Relaxed structures from a DFT study of NbCl5 adsorbed on bare anatase TiO2(101)

They can include metastable forms and reference structures, such as a clean host or a free molecule. Learned potentials proposed many of the starting structures, and made any amorphous part.

A slab (Cl5NbO96Ti48), relaxed in r2SCAN+rVV10 with the first 36 atoms held:
150
Lattice="11.3252 0 0 0 10.2475 0 0 0 34" pbc="T T F"
O 3.773 1.525 5
O 7.548 1.525 5
O 11.323 1.525 5
O 1.885 6.649 5
O 5.661 6.649 5
O 9.436 6.649 5
O 1.886 3.627 5.66
O 5.661 3.627 5.66
O 9.436 3.627 5.66
O 3.773 8.751 5.66
O 7.548 8.751 5.66
O 11.323 8.751 5.66
Ti 3.774 3.12 5.878
Ti 7.549 3.12 5.878
Ti 11.324 3.12 5.878
Ti 1.886 8.243 5.878
Ti 5.661 8.243 5.878
Ti 9.436 8.243 5.878
Ti 3.773 0.345 6.408
Ti 7.548 0.345 6.408
Ti 11.323 0.345 6.408
O 3.773 5.083 6.402
O 7.548 5.083 6.402
O 11.323 5.083 6.402
Ti 1.885 5.469 6.408
Ti 5.66 5.469 6.408
Ti 9.435 5.469 6.408
O 1.886 10.207 6.402
O 5.661 10.207 6.402
O 9.436 10.207 6.402
O 3.773 2.171 7.378
O 7.549 2.171 7.378
O 11.324 2.171 7.378
O 1.886 7.295 7.378
O 5.661 7.295 7.378
O 9.436 7.295 7.378
O 7.547 10.168 8.449
O 11.323 10.168 8.449
O 1.886 5.037 8.463
O 5.661 5.037 8.46
O 9.436 5.039 8.452
O 3.773 10.165 8.454
Ti 0 1.675 9.318
Ti 3.775 1.676 9.301
Ti 7.549 1.675 9.317
Ti 1.88 6.78 9.32
Ti 5.663 6.784 9.32
Ti 9.435 6.794 9.321
O 1.89 2.073 9.374
O 5.659 2.073 9.373
O 9.437 2.076 9.369
O 3.772 7.19 9.37
O 7.547 7.192 9.37
O 11.324 7.192 9.371
O 1.886 8.689 9.935
O 5.658 8.688 9.937
O 9.435 8.69 9.94
O 0.001 3.566 9.955
O 3.774 3.563 9.955
O 7.547 3.566 9.954
Ti 1.888 3.947 10.025
Ti 5.661 3.95 10.018
Ti 9.437 3.954 9.999
Ti 0 9.075 9.988
Ti 3.771 9.053 9.993
Ti 7.546 9.074 9.989
O 0.003 0.617 10.838
O 3.776 0.612 10.84
O 7.55 0.617 10.837
O 9.435 5.738 10.842
O 1.889 5.737 10.855
O 5.653 5.738 10.851
O 7.531 8.668 11.95
O 1.894 3.532 11.992
O 5.657 3.535 11.988
O 9.438 3.541 11.967
O 0.01 8.667 11.95
O 3.767 8.65 11.97
Ti 3.778 0.235 12.738
Ti 0.001 0.213 12.801
Ti 7.553 0.215 12.797
O 9.439 0.601 12.85
Ti 1.874 5.308 12.821
Ti 5.666 5.315 12.821
Ti 9.433 5.327 12.815
O 1.895 0.599 12.864
O 5.661 0.605 12.859
O 0 5.712 12.861
O 3.769 5.716 12.879
O 7.544 5.711 12.86
O 0.001 2.084 13.446
O 7.553 2.086 13.446
O 9.432 7.215 13.399
O 3.777 2.073 13.487
Ti 5.666 2.478 13.549
Ti 9.439 2.489 13.501
O 1.884 7.201 13.47
O 5.656 7.202 13.458
Ti 3.77 7.569 13.509
Ti 7.547 7.612 13.479
Ti 11.323 7.613 13.478
Ti 1.887 2.468 13.563
O 0.003 9.376 14.329
O 3.794 9.387 14.316
O 7.56 9.374 14.327
O 1.887 4.248 14.37
O 5.647 4.259 14.367
O 9.434 4.254 14.353
O 9.444 2.017 15.446
O 7.571 7.139 15.419
O 11.256 7.146 15.413
O 1.835 2.021 15.499
O 5.722 2.037 15.486
O 3.774 7.191 15.533
Ti 3.78 9.106 16.174
O 1.899 9.37 16.323
O 5.681 9.404 16.331
O 9.448 9.378 16.349
Ti 1.834 3.831 16.39
Ti 9.423 3.838 16.412
Ti 5.693 3.853 16.405
O 7.546 4.247 16.389
O 11.306 4.223 16.406
O 3.767 4.309 16.413
Ti 0.009 8.985 16.371
Ti 7.556 8.995 16.362
Ti 9.448 1.065 16.95
Ti 7.551 6.222 16.938
Ti 11.294 6.212 16.919
O 3.786 0.644 16.952
Ti 5.687 1.082 17.044
O 1.845 5.738 17.035
Ti 3.754 6.102 17.017
Ti 1.889 1.065 17.087
O 5.671 5.73 17.143
O 7.577 0.573 17.158
O 11.322 0.559 17.173
O 9.424 5.688 17.17
O 1.897 2.719 17.844
O 5.66 2.732 17.834
O 9.425 2.677 17.816
O 0.015 7.811 17.781
O 7.556 7.833 17.779
O 3.888 8.027 17.891
Cl 2.185 9.988 19.391
Cl 5.392 0.076 19.52
Cl 3.461 5.85 19.501
Nb 4.042 8.319 19.738
Cl 6.031 7.474 20.529
Cl 2.966 8.103 21.758

A slab (Cl5NbO96Ti48), relaxed in r2SCAN+rVV10 with the first 36 atoms held:
150
Lattice="11.3252 0 0 0 10.2475 0 0 0 34" pbc="T T F"
O 3.773 1.525 5
O 7.548 1.525 5
O 11.323 1.525 5
O 1.885 6.649 5
O 5.661 6.649 5
O 9.436 6.649 5
O 1.886 3.627 5.66
O 5.661 3.627 5.66
O 9.436 3.627 5.66
O 3.773 8.751 5.66
O 7.548 8.751 5.66
O 11.323 8.751 5.66
Ti 3.774 3.12 5.878
Ti 7.549 3.12 5.878
Ti 11.324 3.12 5.878
Ti 1.886 8.243 5.878
Ti 5.661 8.243 5.878
Ti 9.436 8.243 5.878
Ti 3.773 0.345 6.408
Ti 7.548 0.345 6.408
Ti 11.323 0.345 6.408
O 3.773 5.083 6.402
O 7.548 5.083 6.402
O 11.323 5.083 6.402
Ti 1.885 5.469 6.408
Ti 5.66 5.469 6.408
Ti 9.435 5.469 6.408
O 1.886 10.207 6.402
O 5.661 10.207 6.402
O 9.436 10.207 6.402
O 3.773 2.171 7.378
O 7.549 2.171 7.378
O 11.324 2.171 7.378
O 1.886 7.295 7.378
O 5.661 7.295 7.378
O 9.436 7.295 7.378
O 3.773 10.169 8.449
O 7.549 10.168 8.448
O 11.323 10.168 8.448
O 1.886 5.035 8.461
O 5.66 5.035 8.461
O 9.435 5.038 8.453
Ti 3.773 1.682 9.308
Ti 7.548 1.673 9.318
Ti 11.323 1.673 9.318
Ti 1.882 6.779 9.32
Ti 5.664 6.779 9.32
Ti 9.436 6.792 9.322
O 1.887 2.073 9.373
O 5.659 2.073 9.373
O 9.436 2.074 9.371
O -0.001 7.19 9.37
O 3.773 7.189 9.369
O 7.547 7.19 9.37
O 1.886 8.689 9.93
O 5.66 8.688 9.93
O 9.436 8.689 9.935
O -0.001 3.565 9.956
O 3.773 3.563 9.957
O 7.547 3.565 9.956
Ti 1.884 3.948 10.023
Ti 5.662 3.948 10.023
Ti 9.436 3.954 10
Ti 0.001 9.072 9.986
Ti 3.773 9.06 9.976
Ti 7.546 9.072 9.986
O 0.003 0.613 10.839
O 3.773 0.615 10.841
O 7.543 0.613 10.839
O 9.436 5.736 10.844
O 1.887 5.733 10.851
O 5.659 5.733 10.851
O 0.005 8.66 11.946
O 3.773 8.657 11.945
O 7.541 8.66 11.947
O 1.89 3.526 11.993
O 5.655 3.526 11.993
O 9.435 3.537 11.97
Ti 3.773 0.238 12.753
Ti 7.549 0.205 12.798
Ti 11.322 0.205 12.798
Ti 1.876 5.298 12.822
Ti 5.669 5.298 12.822
Ti 9.435 5.32 12.82
O 1.889 0.594 12.87
O 5.657 0.594 12.87
O 9.435 0.596 12.85
O -0.001 5.702 12.86
O 3.773 5.702 12.865
O 7.547 5.702 12.86
O 7.549 2.077 13.45
O 11.322 2.077 13.45
O 1.887 7.199 13.434
O 5.659 7.199 13.434
O 9.435 7.203 13.418
Ti 3.773 7.574 13.444
O 3.773 2.067 13.491
Ti 9.435 2.482 13.501
Ti 0 7.603 13.473
Ti 7.545 7.603 13.473
Ti 1.878 2.468 13.568
Ti 5.667 2.468 13.568
O 3.773 9.358 14.314
O 7.555 9.36 14.325
O 11.315 9.36 14.325
O 1.885 4.249 14.374
O 5.66 4.249 14.374
O 9.435 4.248 14.36
O 9.435 2.014 15.44
O 7.554 7.119 15.419
O 11.316 7.119 15.419
O 1.837 2.018 15.501
O 5.707 2.018 15.501
O 3.772 7.141 15.451
Ti 3.772 9.087 16.203
O 1.883 9.357 16.316
O 5.661 9.357 16.316
O 9.435 9.358 16.339
Ti 1.863 3.817 16.416
Ti 5.681 3.817 16.416
Ti 9.435 3.839 16.413
O 0.001 4.228 16.422
O 7.543 4.228 16.422
O 3.772 4.279 16.396
Ti 7.549 8.968 16.361
Ti 11.32 8.968 16.361
Ti 9.435 1.057 16.938
Ti 3.772 6.149 16.905
Ti 7.547 6.201 16.937
Ti 11.322 6.201 16.937
O 3.772 0.606 16.953
O 7.564 0.553 17.14
O 11.305 0.552 17.141
Ti 1.865 1.044 17.078
Ti 5.679 1.044 17.078
O 1.894 5.716 17.141
O 5.65 5.716 17.141
O 9.435 5.688 17.151
O 9.435 2.664 17.81
O 7.555 7.809 17.781
O 11.315 7.809 17.781
O 1.9 2.695 17.851
O 5.644 2.695 17.851
O 3.772 7.904 17.881
Cl 2.081 10.091 19.378
Cl 5.464 10.091 19.378
Nb 3.773 8.306 19.823
Cl 2.088 6.784 20.194
Cl 5.459 6.787 20.195
Cl 3.77 9.075 21.997

A slab (Cl5NbO96Ti48), relaxed in r2SCAN+rVV10 with the first 36 atoms held:
150
Lattice="11.3252 0 0 0 10.2475 0 0 0 34" pbc="T T F"
O 3.773 1.525 5
O 7.548 1.525 5
O 11.323 1.525 5
O 1.885 6.649 5
O 5.661 6.649 5
O 9.436 6.649 5
O 1.886 3.627 5.66
O 5.661 3.627 5.66
O 9.436 3.627 5.66
O 3.773 8.751 5.66
O 7.548 8.751 5.66
O 11.323 8.751 5.66
Ti 3.774 3.12 5.878
Ti 7.549 3.12 5.878
Ti 11.324 3.12 5.878
Ti 1.886 8.243 5.878
Ti 5.661 8.243 5.878
Ti 9.436 8.243 5.878
Ti 3.773 0.345 6.408
Ti 7.548 0.345 6.408
Ti 11.323 0.345 6.408
O 3.773 5.083 6.402
O 7.548 5.083 6.402
O 11.323 5.083 6.402
Ti 1.885 5.469 6.408
Ti 5.66 5.469 6.408
Ti 9.435 5.469 6.408
O 1.886 10.207 6.402
O 5.661 10.207 6.402
O 9.436 10.207 6.402
O 3.773 2.171 7.378
O 7.549 2.171 7.378
O 11.324 2.171 7.378
O 1.886 7.295 7.378
O 5.661 7.295 7.378
O 9.436 7.295 7.378
O 5.661 5.044 8.447
O 9.438 5.044 8.447
O 1.887 5.042 8.453
O 3.773 10.16 8.462
O 7.548 10.163 8.452
O 11.324 10.161 8.46
Ti 3.779 1.657 9.319
Ti 7.55 1.67 9.32
Ti 11.321 1.66 9.319
Ti 1.885 6.799 9.3
Ti 5.66 6.799 9.317
Ti 9.436 6.799 9.317
O 1.888 2.066 9.37
O 5.661 2.068 9.37
O 9.438 2.069 9.37
O 0.001 7.197 9.372
O 3.77 7.197 9.373
O 7.548 7.2 9.368
O 0.001 3.565 9.934
O 3.774 3.565 9.934
O 7.55 3.566 9.938
Ti 1.888 3.929 9.993
Ti 5.66 3.951 9.987
Ti 9.439 3.951 9.987
O 1.885 8.688 9.954
O 5.659 8.69 9.954
O 9.437 8.691 9.953
Ti -0.001 9.073 10.017
Ti 3.771 9.071 10.022
Ti 7.548 9.077 9.998
O 7.55 0.614 10.841
O 1.884 5.736 10.839
O 5.657 5.741 10.836
O 9.435 5.741 10.836
O 0.007 0.614 10.85
O 3.77 0.613 10.854
O 5.651 3.545 11.947
O 9.453 3.545 11.947
O 1.891 3.528 11.968
O 0.003 8.659 11.986
O 3.766 8.656 11.99
O 7.547 8.666 11.965
Ti 1.882 5.359 12.736
Ti 3.788 0.185 12.818
Ti 7.553 0.204 12.812
Ti 11.319 0.192 12.819
Ti 5.66 5.338 12.798
Ti 9.433 5.34 12.796
O 7.547 5.725 12.848
O 1.891 0.593 12.878
O 5.661 0.589 12.859
O 9.442 0.588 12.858
O 0 5.729 12.857
O 3.766 5.724 12.861
O 7.553 2.092 13.397
O 5.66 7.208 13.443
O 9.433 7.21 13.443
O 0.003 2.08 13.455
O 3.776 2.078 13.464
Ti 1.889 2.445 13.507
Ti 5.663 2.49 13.475
Ti 9.437 2.489 13.476
O 1.883 7.198 13.485
Ti 7.546 7.614 13.499
Ti 11.319 7.603 13.547
Ti 3.772 7.592 13.559
O 1.871 4.265 14.314
O 5.656 4.253 14.326
O 9.426 4.251 14.324
O 0.012 9.383 14.364
O 3.775 9.372 14.367
O 7.552 9.378 14.351
O 5.729 2.023 15.409
O 9.415 2.016 15.416
O 7.543 7.141 15.443
O 1.887 2.068 15.528
O 3.828 7.145 15.495
O 11.264 7.161 15.483
Ti 1.884 3.984 16.17
O 3.764 4.246 16.322
O 7.539 4.254 16.345
O 11.306 4.28 16.327
Ti 5.653 3.862 16.367
Ti 9.431 3.871 16.36
Ti 3.828 8.956 16.385
Ti 7.564 8.961 16.409
Ti 11.293 8.976 16.402
O 5.681 9.347 16.403
O 1.894 9.432 16.408
O 9.44 9.37 16.387
Ti 5.691 1.089 16.915
Ti 9.434 1.098 16.934
O 1.877 5.769 16.946
Ti 7.538 6.189 16.947
O 3.816 0.615 17.029
Ti 1.906 0.978 17.012
Ti 11.3 6.205 17.041
O 11.315 0.607 17.139
Ti 3.773 6.191 17.084
O 7.563 0.564 17.166
O 5.666 5.683 17.168
O 9.411 5.696 17.155
O 5.646 2.687 17.778
O 9.431 2.709 17.776
O 3.764 7.844 17.841
O 7.561 7.8 17.813
O 0.002 7.855 17.831
O 1.78 2.902 17.887
Cl 3.483 4.868 19.385
Cl 2.195 0.72 19.492
Cl 0.278 5.199 19.515
Nb 1.629 3.194 19.734
Cl 10.969 2.36 20.541
Cl 2.724 2.963 21.742

A slab (Cl5NbO96Ti48), relaxed in r2SCAN+rVV10 with the first 36 atoms held:
150
Lattice="11.3252 0 0 0 10.2475 0 0 0 34" pbc="T T F"
O 3.773 1.525 5
O 7.548 1.525 5
O 11.323 1.525 5
O 1.885 6.649 5
O 5.661 6.649 5
O 9.436 6.649 5
O 1.886 3.627 5.66
O 5.661 3.627 5.66
O 9.436 3.627 5.66
O 3.773 8.751 5.66
O 7.548 8.751 5.66
O 11.323 8.751 5.66
Ti 3.774 3.12 5.878
Ti 7.549 3.12 5.878
Ti 11.324 3.12 5.878
Ti 1.886 8.243 5.878
Ti 5.661 8.243 5.878
Ti 9.436 8.243 5.878
Ti 3.773 0.345 6.408
Ti 7.548 0.345 6.408
Ti 11.323 0.345 6.408
O 3.773 5.083 6.402
O 7.548 5.083 6.402
O 11.323 5.083 6.402
Ti 1.885 5.469 6.408
Ti 5.66 5.469 6.408
Ti 9.435 5.469 6.408
O 1.886 10.207 6.402
O 5.661 10.207 6.402
O 9.436 10.207 6.402
O 3.773 2.171 7.378
O 7.549 2.171 7.378
O 11.324 2.171 7.378
O 1.886 7.295 7.378
O 5.661 7.295 7.378
O 9.436 7.295 7.378
O 1.886 5.044 8.451
O 5.661 5.041 8.453
O 9.435 5.042 8.455
O 3.772 10.165 8.45
O 7.55 10.163 8.462
O 11.323 10.162 8.464
Ti 0.001 1.64 9.311
Ti 3.768 1.675 9.319
Ti 7.551 1.662 9.317
Ti 1.883 6.799 9.318
Ti 5.662 6.801 9.304
Ti 9.438 6.8 9.303
O 1.884 2.071 9.371
O 5.662 2.071 9.367
O 9.437 2.069 9.37
O 3.777 7.196 9.371
O 7.549 7.196 9.375
O 11.32 7.195 9.378
O 3.774 3.564 9.947
O 7.549 3.565 9.939
O 11.322 3.568 9.944
O 1.887 8.69 9.949
O 5.663 8.69 9.945
Ti 5.665 3.934 9.993
Ti 9.443 3.932 9.998
Ti 1.876 3.952 9.993
O 9.433 8.688 9.952
Ti 3.773 9.078 9.993
Ti 7.55 9.073 10.023
Ti 11.322 9.061 10.06
O 3.779 0.618 10.84
O 1.879 5.746 10.84
O 5.668 5.738 10.839
O 9.436 5.741 10.842
O 7.549 0.623 10.853
O 11.319 0.62 10.851
O 5.68 3.535 11.975
O 9.421 3.539 11.974
O 1.884 3.556 11.956
O 3.774 8.672 11.958
O 7.551 8.67 11.983
O 11.319 8.666 11.993
Ti 5.663 5.362 12.747
Ti 9.443 5.367 12.744
Ti 0.007 0.161 12.806
Ti 3.759 0.215 12.805
Ti 7.552 0.209 12.816
Ti 1.881 5.348 12.801
O 3.775 5.734 12.842
O 1.885 0.592 12.857
O 5.662 0.609 12.872
O 9.436 0.605 12.876
O 7.548 5.723 12.879
O 11.322 5.726 12.88
O 0.004 2.096 13.416
O 3.767 2.089 13.421
O 1.888 7.217 13.444
O 5.661 7.216 13.434
O 7.549 2.08 13.522
Ti 1.872 2.495 13.481
Ti 5.654 2.462 13.512
Ti 9.458 2.458 13.513
O 9.433 7.21 13.467
Ti 3.77 7.617 13.485
Ti 7.55 7.608 13.547
Ti 0 7.575 13.666
O 1.9 4.261 14.343
O 5.621 4.281 14.329
O 9.464 4.28 14.324
O 3.772 9.384 14.343
O 0 9.399 14.371
O 7.552 9.396 14.352
O 1.88 2.029 15.418
O 3.762 7.159 15.431
O 5.551 2.084 15.509
O 9.557 2.091 15.502
O 0.027 7.169 15.517
O 7.521 7.204 15.484
Ti 5.69 3.97 16.203
Ti 9.449 3.996 16.188
O 7.544 4.381 16.184
Ti 1.879 3.882 16.368
O 3.797 4.225 16.428
O 11.308 4.243 16.411
Ti 0.037 8.886 16.382
Ti 3.728 8.965 16.375
Ti 7.553 8.976 16.369
O 1.889 9.356 16.393
O 5.656 9.431 16.362
O 9.446 9.424 16.372
Ti 1.877 1.112 16.934
Ti 3.764 6.207 16.941
O 7.551 0.686 17.003
Ti 5.614 0.979 16.975
Ti 9.52 0.979 16.966
O 9.432 5.771 17.021
O 0.028 0.61 17.142
O 3.75 0.591 17.135
O 1.911 5.711 17.109
O 5.643 5.738 17.069
Ti 7.552 6.22 17.073
Ti 0 6.126 17.388
O 1.893 2.705 17.785
O 6.087 2.821 17.832
O 9.022 2.829 17.82
O 3.784 7.823 17.794
O 7.551 7.894 17.825
O 11.317 7.883 17.879
Nb 7.569 2.438 18.975
Cl 7.548 4.928 19.294
Cl 5.902 0.556 19.408
Cl 9.213 0.556 19.398
Cl 11.263 5.247 19.435
Cl 7.582 2.607 21.268
